Relaxed structures from a DFT study of these cases:
- an O vacancy with added N near the interface of amorphous HfO2 on amorphous InGa3Zn2O8
- an O vacancy near the interface of amorphous HfO2 on amorphous InGa3Zn2O8

They can include metastable forms and reference structures, such as a clean host or a free molecule. Learned potentials proposed many of the starting structures, and made any amorphous part.

A periodic cell (Ga30Hf40In10NO159Zn20, net moment 1 μB), relaxed in r2SCAN:
260
Lattice="11 0 0 0 11 0 0 0 25.96" pbc="T T T"
N 8.217 1.516 0.035
O 6.261 8.361 0.024
Ga 0.873 4.857 0.169
O 0.699 1.359 0.411
Ga 1.8 9.374 0.563
O 4.301 0.003 0.654
O 4.508 5.747 0.739
O 0.441 8.138 0.861
O 3.436 8.466 0.905
Zn 4.773 1.911 0.992
O 10.265 5.858 0.951
In 9.81 2.456 1.171
O 7.724 10.019 1.225
Zn 7.269 0.896 1.666
O 1.825 5.533 1.652
O 7.181 5.853 1.702
Zn 7.062 7.959 1.786
In 9.797 9.807 1.831
O 1.085 10.386 1.964
Zn 5.684 4.603 2.087
Ga 4.51 9.792 2.087
Ga 1.441 1.297 2.165
O 3.178 2.048 2.2
O 6.14 2.683 2.211
Ga 0.515 6.794 2.261
O 8.972 7.816 2.343
O 0.616 3.05 2.417
O 9.412 0.822 2.52
Ga 8.89 5.63 2.536
In 3.471 6.78 2.465
O 8.937 3.747 2.621
Zn 2.624 3.859 2.72
O 5.239 8.094 2.857
O 5.82 0.075 2.955
O 1.732 7.868 3.143
O 4.22 4.932 3.391
O 3.386 10.184 3.498
Zn 7.537 2.889 3.618
O 10.59 5.843 3.563
Zn 4.104 1.042 3.708
Ga 1.534 9.671 3.747
Ga 0.142 4.101 3.903
O 10.346 9.613 3.999
O 1.203 0.76 4.092
O 8.173 6.067 4.295
In 10.109 0.787 4.527
In 9.069 7.958 4.503
Ga 6.768 10.665 4.461
O 1.882 4.312 4.579
Ga 5.451 7.895 4.719
O 7.105 8.898 4.698
O 8.036 0.982 4.945
O 3.48 6.923 4.889
O 10.258 2.97 5.051
O 6.624 3.566 5.124
Ga 3.457 5.073 5.179
O 3.7 2.007 5.264
Ga 7.223 5.203 5.561
O 1.643 9.33 5.609
O 5.897 6.445 5.723
O 5.869 0.256 5.96
In 1.929 1.271 6.025
Ga 2.774 8.037 6.149
Zn 5.074 2.926 6.18
O 4.588 8.703 6.358
O 9.743 7.911 6.47
O 10.83 0.335 6.57
Zn 0.026 9.327 6.682
Ga 7.457 1.119 6.762
Ga 10.456 3.408 6.816
O 4.074 4.545 6.853
Ga 4.754 10.396 7.11
O 1.073 2.671 7.322
O 7.943 5.203 7.285
O 10.541 5.157 7.304
O 3.048 0.038 7.402
Zn 5.663 7.24 7.421
O 6.316 2.328 7.579
O 9.099 2.325 7.579
Ga 9.127 6.626 7.631
O 2.045 7.435 7.724
O 8.317 10.765 7.779
Ga 9.93 0.638 8.212
O 7.411 7.655 8.235
Zn 0.941 5.885 8.284
O 5.788 10.417 8.615
In 7.697 3.61 8.675
O 0.404 9.825 8.664
Ga 4.209 4.669 8.786
O 4.555 6.66 8.892
Ga 7.452 9.429 8.853
Ga 2.206 10.345 8.897
Zn 1.778 2.662 9.03
Zn 5.471 1.535 9.181
O 3.779 2.868 9.154
O 10.212 6.912 9.219
Ga 2.862 7.396 9.46
O 6.016 4.623 9.596
O 2.38 5.466 9.605
O 3.472 9.185 9.572
O 1.958 0.78 9.976
O 9.92 1.012 10.045
Ga 10.727 8.699 10.015
O 7.187 2.046 10.081
O 8.95 9.341 10.127
In 6.335 6.646 10.188
O 8.872 4.165 10.443
O 6.43 8.837 10.483
O 1.351 7.845 10.604
Ga 9.564 5.876 10.679
Ga 4.873 9.894 10.676
O 4.856 0.716 10.795
O 1.136 3.148 10.765
Ga 8.312 0.927 11.01
Zn 0.5 0.45 11.148
In 3.323 2.001 11.212
O 8.157 6.863 11.187
Ga 1.85 4.81 11.417
Zn 7.218 3.469 11.539
O 3.547 4.028 11.694
O 10.983 5.331 11.689
Ga 7.958 8.806 11.685
O 5.079 6.695 11.862
O 0.087 9.609 11.854
In 10.267 3.144 12.008
O 7.694 10.678 12.208
O 4.516 9.376 12.388
O 8.344 2.101 12.498
Ga 4.742 5.073 12.52
Ga 1.141 8.046 12.493
O 10.971 1.293 12.82
O 2.112 6.327 12.821
O 2.804 0.937 12.923
O 6.247 4.137 12.97
Zn 5.692 8.066 13.189
O 1.284 3.727 13.332
O 10.59 7.416 13.404
O 7.595 8.246 13.379
Zn 10.361 10.405 13.461
Zn 3.454 10.222 13.633
O 9.704 4.197 13.802
Hf 0.244 5.524 13.867
Hf 7.407 0.802 14.075
Hf 1.554 1.945 14.092
O 2.108 8.621 14.058
O 4.298 5.242 14.367
Zn 8.922 7.458 14.53
O 5.719 2.022 14.682
Hf 3.176 6.921 14.704
O 8.912 10.67 14.727
Hf 5.736 4.013 15.031
O 4.914 7.943 14.964
O 0.521 10.785 15.046
O 8.459 2.133 15.327
O 6.114 10.61 15.259
O 1.656 5.668 15.362
O 3.026 2.445 15.485
O 3.293 10.575 15.528
O 7.322 5.061 15.588
O 10.065 5.953 15.609
O 0.393 2.186 15.751
Hf 9.127 4.084 15.798
Hf 9.931 0.842 16.097
Hf 4.592 0.989 16.093
O 7.943 7.878 16.149
Hf 1.558 9.455 16.144
Hf 6.158 8.857 16.416
O 2.695 7.667 16.597
O 10.987 8.106 16.698
O 5.396 3.929 17.015
O 10.95 4.115 17.044
Hf 1.82 2.985 17.14
Hf 0.68 6.205 17.075
O 5.471 7.171 17.541
O 10.107 10.376 17.491
O 5.931 1.192 17.595
O 8.433 4.261 17.712
Hf 9.126 8.485 17.732
Hf 6.843 5.616 17.792
O 9.506 1.825 17.873
O 3.48 1.862 17.876
O 4.934 9.695 17.923
O 7.484 9.693 17.89
O 2.133 10.089 17.889
O 2.176 4.816 18.006
Hf 3.679 8.066 18.427
O 1.028 1.78 18.553
O 8.231 6.835 18.672
Hf 5.26 2.83 18.785
Hf 10.051 3.637 18.887
O 10.746 5.754 18.9
O 1.645 7.5 18.977
Hf 10.051 0.407 19.243
Hf 6.388 10.925 19.199
Hf 2.654 0.492 19.304
O 6.068 4.75 19.409
O 10.125 8.426 19.535
O 3.827 6.438 19.66
O 6.905 2.078 19.765
Hf 1.771 5.605 19.915
O 4.608 0.92 19.978
O 3.24 9.406 20.085
O 8.342 10.791 20.108
O 0.754 10.777 20.171
O 0.716 3.887 20.322
O 8.851 4.52 20.258
O 9.835 2.073 20.449
O 4.156 3.431 20.407
Hf 9.456 6.49 20.439
Hf 0.961 8.76 20.498
O 6.117 9.726 20.908
O 2.337 1.586 21.124
Hf 7.607 3.237 21.249
Hf 4.73 5.306 21.16
O 0.398 6.782 21.264
O 8.036 7.658 21.305
Hf 0.533 2.273 21.525
O 2.648 5.58 21.739
Hf 8.073 9.606 21.78
Hf 4.356 9.03 21.86
O 10.241 9.45 21.919
Hf 4.183 1.992 21.975
O 6.628 4.877 21.965
O 5.271 7.156 22.002
O 2.271 8.43 22.142
O 6.204 2.115 22.449
O 9.13 5.703 22.49
O 4.216 10.949 22.514
O 8.688 2.786 22.904
O 4.233 3.954 22.881
Hf 7.219 6.641 22.936
O 0.467 3.463 23.116
Hf 1.616 6.755 23.066
O 0.401 0.926 23.239
O 7.123 8.675 23.441
O 8.623 10.738 23.465
Hf 10.631 10.136 23.719
Hf 9.658 4.332 23.853
O 3.157 1.705 24
O 0.336 8.206 23.97
O 4.266 8.916 24.015
Hf 7.059 2.186 24.347
O 3.084 6.35 24.402
O 0.294 5.791 24.501
O 5.773 5.949 24.459
Hf 3.913 10.856 24.554
O 6.092 0.288 24.663
Hf 1.269 2.169 24.67
O 8.43 6.645 24.745
Hf 4.138 4.468 24.761
O 7.983 3.942 24.993
O 1.926 10.299 24.958
Hf 7.455 9.866 25.091
O 5.398 2.983 25.377
Hf 4.601 7.44 25.355
Hf 10.173 7.353 25.384
O 10.682 3.51 25.53
O 2.331 3.823 25.455
O 9.568 9.407 25.451
Zn 7.198 5.486 25.804

A periodic cell (Ga30Hf40In10NO159Zn20, charge +1), relaxed in r2SCAN:
260
Lattice="11 0 0 0 11 0 0 0 25.96" pbc="T T T"
O 6.23 8.435 0.036
Ga 0.85 4.909 0.156
O 0.657 1.33 0.326
Ga 1.803 9.351 0.59
O 4.496 5.745 0.731
O 4.28 10.961 0.666
O 0.456 8.103 0.805
O 10.249 5.867 0.903
O 3.418 8.445 0.933
Zn 4.802 1.868 0.955
In 9.764 2.41 1.053
O 7.637 9.923 1.456
O 1.8 5.525 1.666
O 7.162 5.824 1.695
Zn 7.04 7.919 1.808
Zn 7.287 0.806 1.867
In 9.764 9.787 1.865
O 1.015 10.382 1.942
Ga 1.415 1.28 2.119
O 6.301 2.56 2.09
Zn 5.702 4.542 2.082
Ga 4.485 9.758 2.116
O 3.17 2.018 2.152
Ga 0.468 6.789 2.248
O 0.586 3 2.361
O 9.006 7.753 2.353
O 9.309 0.853 2.487
O 8.929 3.715 2.521
Ga 8.884 5.604 2.517
In 3.437 6.746 2.484
Zn 2.611 3.829 2.67
O 5.204 8.054 2.872
O 5.728 0.038 3.041
O 1.675 7.865 3.13
O 4.231 4.863 3.359
O 10.575 5.782 3.534
O 3.309 10.158 3.479
Zn 7.601 2.884 3.623
Zn 4.026 1.002 3.711
Ga 1.476 9.658 3.75
Ga 0.14 4.047 3.86
O 10.296 9.62 3.994
O 1.161 0.747 4.074
O 8.154 6.018 4.28
In 10.073 0.781 4.523
O 1.878 4.252 4.532
In 9.041 7.919 4.507
Ga 6.72 10.612 4.514
Ga 5.43 7.846 4.725
O 7.081 8.847 4.713
O 3.442 6.859 4.862
O 8.008 0.931 4.957
O 10.208 2.959 5.02
O 6.594 3.529 5.072
Ga 3.45 5.002 5.159
O 3.667 1.979 5.262
Ga 7.199 5.159 5.55
O 1.607 9.288 5.602
O 5.868 6.394 5.722
O 5.847 0.217 6.011
In 1.901 1.227 6.026
Ga 2.74 7.985 6.125
Zn 5.064 2.869 6.174
O 4.556 8.654 6.345
O 9.726 7.877 6.462
O 10.811 0.308 6.561
Zn 0.004 9.295 6.694
Ga 7.446 1.082 6.784
Ga 10.432 3.383 6.795
O 4.066 4.498 6.838
Ga 4.726 10.336 7.138
O 1.05 2.649 7.304
O 10.523 5.128 7.295
O 7.927 5.164 7.268
Zn 5.656 7.196 7.421
O 3.023 10.995 7.396
O 6.309 2.309 7.577
O 9.084 2.292 7.567
Ga 9.113 6.588 7.626
O 2.028 7.396 7.712
O 8.307 10.73 7.794
Ga 9.923 0.608 8.214
O 7.401 7.617 8.238
Zn 0.922 5.849 8.284
O 5.771 10.368 8.635
In 7.694 3.585 8.677
O 0.38 9.801 8.662
Ga 4.204 4.641 8.779
O 4.546 6.625 8.89
Ga 7.446 9.39 8.866
Ga 2.186 10.314 8.899
Zn 1.761 2.641 9.015
O 3.763 2.845 9.146
Zn 5.455 1.525 9.184
O 10.2 6.88 9.213
Ga 2.849 7.365 9.448
O 6.013 4.596 9.599
O 2.367 5.441 9.602
O 3.458 9.153 9.559
O 1.937 0.756 9.965
O 9.908 0.994 10.043
Ga 10.715 8.667 10.015
O 7.173 2.028 10.086
O 8.945 9.31 10.135
In 6.328 6.617 10.198
O 8.87 4.144 10.443
O 6.428 8.805 10.498
O 1.338 7.822 10.601
Ga 9.561 5.856 10.686
Ga 4.866 9.87 10.659
O 4.834 0.693 10.787
O 1.142 3.122 10.763
Ga 8.304 0.913 11.013
Zn 0.483 0.423 11.142
In 3.299 1.977 11.206
O 8.153 6.839 11.202
Ga 1.856 4.786 11.412
Zn 7.211 3.461 11.536
O 3.555 4.002 11.696
O 10.983 5.305 11.693
Ga 7.959 8.787 11.697
O 5.07 6.663 11.87
O 0.083 9.588 11.867
In 10.264 3.135 12.009
O 7.704 10.664 12.217
O 4.5 9.348 12.373
O 8.336 2.095 12.502
Ga 4.744 5.039 12.536
Ga 1.142 8.029 12.491
O 10.956 1.276 12.812
O 2.121 6.307 12.82
O 2.789 0.914 12.923
O 6.279 4.147 12.989
Zn 5.69 8.049 13.165
O 1.292 3.703 13.329
O 10.599 7.385 13.409
O 7.592 8.234 13.395
Zn 10.362 10.396 13.47
Zn 3.439 10.2 13.617
O 9.72 4.182 13.822
Hf 0.271 5.5 13.873
Hf 7.421 0.813 14.075
Hf 1.529 1.913 14.088
O 2.104 8.604 14.058
O 4.326 5.221 14.39
Zn 8.942 7.432 14.515
O 5.725 2.039 14.702
Hf 3.199 6.91 14.689
O 8.92 10.675 14.737
Hf 5.799 4.029 15.046
O 4.945 7.92 14.959
O 0.541 10.807 15.059
O 6.118 10.612 15.236
O 8.454 2.131 15.35
O 1.695 5.652 15.369
O 3.004 2.397 15.482
O 3.297 10.545 15.527
O 7.392 5.057 15.628
O 10.12 5.927 15.63
O 0.344 2.233 15.734
Hf 9.192 4.056 15.824
Hf 9.935 0.842 16.113
Hf 4.589 0.973 16.072
O 8.014 7.886 16.148
Hf 1.576 9.458 16.152
Hf 6.211 8.854 16.364
O 2.746 7.675 16.581
O 0.018 8.093 16.738
Hf 1.833 2.981 17.124
O 5.448 4.006 17.058
O 10.994 4.117 17.099
Hf 0.723 6.193 17.08
O 5.553 7.171 17.548
O 10.137 10.367 17.497
O 5.936 1.227 17.559
Hf 9.157 8.493 17.738
O 8.491 4.257 17.755
Hf 6.909 5.59 17.823
O 9.534 1.808 17.898
O 3.499 1.881 17.866
O 4.95 9.701 17.852
O 7.501 9.691 17.856
O 2.092 10.094 17.919
O 2.236 4.797 18.012
Hf 3.781 8.029 18.379
O 1.06 1.768 18.544
O 8.314 6.847 18.69
Hf 5.264 2.852 18.781
Hf 10.097 3.613 18.922
O 10.807 5.772 18.938
O 1.727 7.449 18.912
Hf 6.385 10.958 19.128
Hf 10.073 0.364 19.271
Hf 2.665 0.529 19.296
O 6.208 4.713 19.499
O 6.908 2.1 19.731
O 3.906 6.434 19.674
O 10.147 8.553 19.653
Hf 1.825 5.565 19.911
O 4.618 0.953 19.951
O 3.275 9.377 20.033
O 8.301 10.822 20.041
O 0.77 3.877 20.333
O 8.946 4.539 20.326
O 0.779 10.761 20.25
O 9.907 2.044 20.433
O 4.2 3.491 20.432
Hf 1.143 8.741 20.36
Hf 9.518 6.516 20.456
O 6.049 9.74 20.822
O 2.377 1.619 21.108
Hf 7.522 3.358 21.177
Hf 4.752 5.364 21.231
O 0.461 6.863 21.234
O 7.991 7.655 21.256
Hf 0.561 2.243 21.539
Hf 7.974 9.55 21.638
O 2.675 5.649 21.757
Hf 4.341 9.075 21.854
Hf 4.204 2.037 21.992
O 6.655 4.99 22.045
O 5.309 7.245 22.059
O 2.281 8.506 22.119
O 9.796 10.005 22.345
O 6.225 2.156 22.431
O 9.17 5.865 22.535
O 4.21 10.985 22.504
O 8.691 2.914 22.784
O 4.253 3.999 22.905
Hf 7.233 6.745 23.001
O 0.497 3.515 23.086
Hf 1.63 6.831 23.067
O 0.51 0.991 23.267
O 7.325 8.962 23.472
Hf 9.695 4.366 23.777
O 0.261 8.293 23.893
O 3.192 1.747 24.027
O 4.276 8.944 24.016
Hf 10.745 10.277 24
Hf 7.149 2.223 24.306
O 8.697 0.636 24.396
O 3.084 6.405 24.397
O 0.303 5.854 24.473
O 5.784 6.004 24.477
Hf 3.924 10.88 24.551
O 6.002 0.353 24.666
Hf 1.304 2.271 24.664
Hf 4.172 4.499 24.806
O 8.362 6.738 24.799
O 8.057 3.953 24.968
O 1.888 10.254 24.958
Hf 10.148 7.389 25.346
Hf 7.409 10.043 25.316
O 5.451 3.035 25.405
Hf 4.59 7.474 25.378
O 10.684 3.54 25.489
O 2.342 3.894 25.471
O 9.537 9.448 25.538
N 8.312 1.153 25.793
Zn 7.212 5.454 25.796

A periodic cell (Ga30Hf40In10NO159Zn20, charge +1), relaxed in r2SCAN:
260
Lattice="11 0 0 0 11 0 0 0 25.96" pbc="T T T"
Ga 0.957 4.894 0.147
O 6.34 8.352 0.126
O 0.735 1.379 0.424
O 4.278 0.008 0.603
Ga 1.788 9.296 0.561
O 0.578 7.926 0.707
O 4.532 5.759 0.758
O 3.476 8.464 0.892
Zn 4.71 1.908 0.983
O 10.189 5.857 1.026
O 7.77 10.481 1.021
In 9.923 2.561 1.246
Zn 7.284 1.245 1.5
O 1.825 5.494 1.679
O 7.184 5.767 1.745
In 9.69 9.932 1.828
Zn 6.978 7.773 1.883
O 0.975 10.319 1.905
Ga 4.5 9.802 2.065
Ga 1.442 1.253 2.179
O 3.169 2.025 2.213
O 6.126 2.665 2.217
Zn 5.661 4.577 2.189
Ga 0.496 6.754 2.249
O 8.872 7.995 2.296
O 9.44 0.932 2.516
O 0.652 3.054 2.487
In 3.448 6.784 2.476
Ga 8.895 5.562 2.581
O 8.932 3.717 2.722
Zn 2.62 3.825 2.781
O 5.745 0.05 2.944
O 5.216 8.077 2.878
O 1.683 7.866 3.107
O 4.192 4.935 3.414
O 3.299 10.173 3.417
O 10.572 5.857 3.602
Zn 4.074 0.991 3.732
Zn 7.562 2.809 3.716
Ga 1.46 9.656 3.727
Ga 0.155 4.122 3.968
O 10.302 9.665 3.995
O 1.186 0.734 4.066
O 8.124 6.133 4.26
Ga 6.73 10.693 4.423
In 10.097 0.823 4.541
In 9.04 8.011 4.483
O 1.883 4.332 4.629
Ga 5.431 7.925 4.741
O 7.08 8.932 4.7
O 8.001 1.027 4.915
O 3.448 6.948 4.881
O 10.262 2.977 5.087
O 6.546 3.628 5.075
Ga 3.454 5.109 5.214
O 3.673 1.991 5.263
Ga 7.201 5.235 5.543
O 1.608 9.333 5.589
O 5.867 6.463 5.728
O 5.857 0.268 5.948
In 1.906 1.253 6.03
Zn 5.046 2.928 6.177
Ga 2.75 8.06 6.151
O 9.731 7.916 6.446
O 4.566 8.72 6.355
O 10.823 0.345 6.559
Zn 0.006 9.331 6.688
Ga 7.439 1.106 6.766
Ga 10.455 3.412 6.855
O 4.07 4.552 6.867
Ga 4.746 10.411 7.11
O 1.068 2.657 7.337
O 7.948 5.205 7.251
O 10.543 5.166 7.312
O 3.032 0.029 7.398
Zn 5.652 7.252 7.431
O 6.313 2.341 7.558
O 9.091 2.324 7.586
Ga 9.124 6.634 7.617
O 2.038 7.453 7.727
O 8.327 10.761 7.755
Ga 9.931 0.643 8.216
O 7.409 7.659 8.225
Zn 0.935 5.902 8.297
O 5.801 10.438 8.595
In 7.689 3.623 8.665
O 0.392 9.847 8.659
Ga 4.204 4.677 8.799
Ga 7.451 9.434 8.842
O 4.551 6.67 8.898
Ga 2.202 10.348 8.906
Zn 1.786 2.661 9.038
Zn 5.475 1.543 9.175
O 3.785 2.869 9.153
O 10.207 6.93 9.209
Ga 2.862 7.407 9.462
O 6.016 4.634 9.592
O 2.38 5.474 9.606
O 3.479 9.195 9.568
O 1.965 0.782 9.988
O 9.921 1.023 10.048
Ga 10.718 8.714 10.012
O 7.185 2.058 10.073
O 8.942 9.36 10.117
In 6.335 6.654 10.19
O 8.867 4.177 10.432
O 6.424 8.846 10.471
O 1.348 7.863 10.595
Ga 9.563 5.887 10.67
Ga 4.869 9.897 10.685
O 4.868 0.716 10.791
O 1.135 3.153 10.768
Ga 8.306 0.934 11.002
Zn 0.5 0.463 11.156
In 3.341 2.003 11.21
O 8.159 6.879 11.179
Ga 1.852 4.816 11.418
Zn 7.224 3.478 11.54
O 3.554 4.034 11.682
O 10.98 5.341 11.68
Ga 7.952 8.819 11.675
O 0.081 9.619 11.846
O 5.085 6.699 11.866
In 10.269 3.146 11.995
O 7.686 10.689 12.203
O 4.509 9.373 12.392
O 8.353 2.106 12.491
Ga 4.751 5.072 12.513
Ga 1.143 8.059 12.485
O 10.99 1.303 12.838
O 2.111 6.34 12.809
O 2.826 0.954 12.931
O 6.25 4.134 12.978
Zn 5.693 8.07 13.192
O 1.298 3.755 13.324
O 10.593 7.432 13.399
O 7.592 8.261 13.368
Zn 10.359 10.405 13.458
Zn 3.449 10.225 13.633
O 9.711 4.198 13.79
Hf 0.239 5.539 13.856
Hf 7.416 0.804 14.069
Hf 1.58 1.981 14.078
O 2.112 8.624 14.055
O 4.289 5.24 14.357
Zn 8.932 7.492 14.512
O 5.739 2.02 14.679
Hf 3.178 6.919 14.69
O 8.905 10.666 14.729
Hf 5.712 4.007 15.033
O 4.915 7.939 14.967
O 0.484 10.722 15.059
O 8.488 2.132 15.324
O 1.655 5.672 15.348
O 6.112 10.604 15.261
O 3.066 2.484 15.471
O 3.282 10.585 15.53
O 7.298 5.059 15.601
O 10.063 5.959 15.601
O 0.454 2.121 15.765
Hf 9.111 4.1 15.773
Hf 9.939 0.825 16.098
Hf 4.596 0.987 16.072
O 7.955 7.901 16.128
Hf 1.564 9.438 16.137
Hf 6.162 8.845 16.412
O 2.705 7.65 16.594
O 10.995 8.096 16.709
O 5.397 3.906 17.03
O 10.95 4.094 17.009
Hf 1.835 2.978 17.129
Hf 0.685 6.194 17.061
O 5.486 7.135 17.536
O 10.081 10.364 17.508
O 5.905 1.148 17.598
O 8.442 4.234 17.7
Hf 9.128 8.469 17.724
Hf 6.845 5.576 17.802
O 3.466 1.835 17.861
O 9.511 1.802 17.887
O 4.936 9.648 17.949
O 7.474 9.666 17.909
O 2.116 10.082 17.893
O 2.177 4.802 18.002
Hf 3.695 8.023 18.418
O 1.021 1.812 18.581
O 8.248 6.807 18.646
Hf 5.245 2.795 18.78
Hf 10.069 3.614 18.858
O 10.767 5.725 18.889
O 1.663 7.47 18.971
Hf 6.369 10.887 19.203
Hf 10.021 0.383 19.258
Hf 2.619 0.487 19.285
O 6.1 4.687 19.44
O 10.142 8.404 19.534
O 6.901 2.029 19.726
O 3.846 6.401 19.664
Hf 1.783 5.579 19.913
O 4.575 0.895 19.982
O 3.228 9.356 20.091
O 8.324 10.751 20.127
O 8.854 4.503 20.223
O 0.737 10.759 20.159
O 0.701 3.881 20.346
O 4.117 3.417 20.386
Hf 9.486 6.472 20.411
O 9.784 2.061 20.485
Hf 0.988 8.742 20.477
O 6.117 9.702 20.959
O 2.295 1.564 21.129
Hf 7.614 3.22 21.175
Hf 4.732 5.277 21.162
O 0.43 6.786 21.25
O 8.026 7.614 21.266
Hf 0.5 2.27 21.527
O 2.655 5.576 21.754
Hf 8.085 9.551 21.784
Hf 4.139 1.953 21.937
Hf 4.354 8.998 21.855
O 10.219 9.471 21.91
O 6.627 4.821 21.977
O 5.296 7.119 22.023
O 2.266 8.448 22.189
O 6.169 2.061 22.336
O 9.203 5.684 22.433
O 4.172 10.916 22.512
O 4.237 3.92 22.873
Hf 7.274 6.553 22.898
O 8.557 2.901 22.966
O 0.41 3.469 23.122
Hf 1.615 6.762 23.064
O 0.369 0.921 23.265
O 7.305 8.515 23.52
O 8.598 10.725 23.494
Hf 10.603 10.112 23.723
Hf 9.655 4.351 23.904
O 0.218 8.155 23.915
O 3.12 1.676 23.995
O 4.379 8.91 24.032
Hf 6.916 2.135 24.233
O 3.13 6.379 24.401
O 0.34 5.798 24.533
O 5.84 5.902 24.491
Hf 3.827 10.818 24.545
O 6.114 0.31 24.64
Hf 1.251 2.185 24.666
Hf 4.135 4.488 24.73
O 8.527 6.136 24.732
O 1.89 10.209 24.934
Hf 7.435 9.85 25.096
O 5.376 2.985 25.354
O 8.068 3.599 25.363
O 2.366 3.82 25.433
Hf 10.125 7.311 25.392
Hf 4.668 7.427 25.375
O 9.53 9.315 25.484
O 10.742 3.564 25.554
N 8.27 2.136 25.862
Zn 7.139 5.312 25.871
